Relaxed structures: Pnma Sb2S3(100) on Amm2 BaTiO3(010)

1 cell of Sb2S3(100) on 2 of BaTiO3(010), with [010] along [100]; the film is strained by +3.5% and +1.3% in the plane and −1.2% along its normal. The learned potential PET-MAD placed the film on the substrate, for up to three pairs of terminations. DFT then relaxed up to 6 Å on each side of the interface, with the rest of the substrate held and the rest of the film rigid, and the same atoms of each slab alone.

The strained slab of Pnma Sb2S3(100) alone (24 S and 16 Sb atoms), relaxed in r2SCAN+rVV10:
40
Lattice="3.9716 0 0 0 11.3665 0 0 0 34.56" pbc="T T F"
S 2.124 9.632 6.553
Sb 0.136 7.982 7.199
S 0.135 1.098 7.334
S 2.113 6.125 8.251
Sb 2.119 11.347 8.466
Sb 0.139 3.845 9.112
S 0.136 8.828 9.476
S 2.125 2.565 10.129
Sb 2.059 7.086 10.502
S 0.129 5.324 11.126
S 2.14 11.097 12.16
Sb 0.158 1.447 12.789
S 0.152 8.294 13.072
S 2.144 3.201 13.859
Sb 2.139 9.52 14.129
Sb 0.16 5.529 14.775
S 0.155 0.469 15.037
S 2.147 6.734 15.847
Sb 2.145 2.234 16.117
S 0.156 3.948 16.744
S 2.141 9.633 17.805
Sb 0.149 7.921 18.45
S 0.158 1.06 18.72
S 2.14 6.161 19.51
Sb 2.144 11.204 19.78
Sb 0.151 3.84 20.437
S 0.156 8.887 20.706
S 2.136 2.627 21.498
Sb 2.137 7.12 21.766
S 0.155 5.407 22.417
S 2.136 11.012 23.43
Sb 0.148 1.392 24.072
S 0.155 8.247 24.445
S 2.143 3.12 25.093
Sb 2.141 9.549 25.45
Sb 0.153 5.681 26.114
S 0.154 0.398 26.311
S 2.139 6.764 27.264
Sb 2.141 2.284 27.371
S 0.154 3.921 28.008
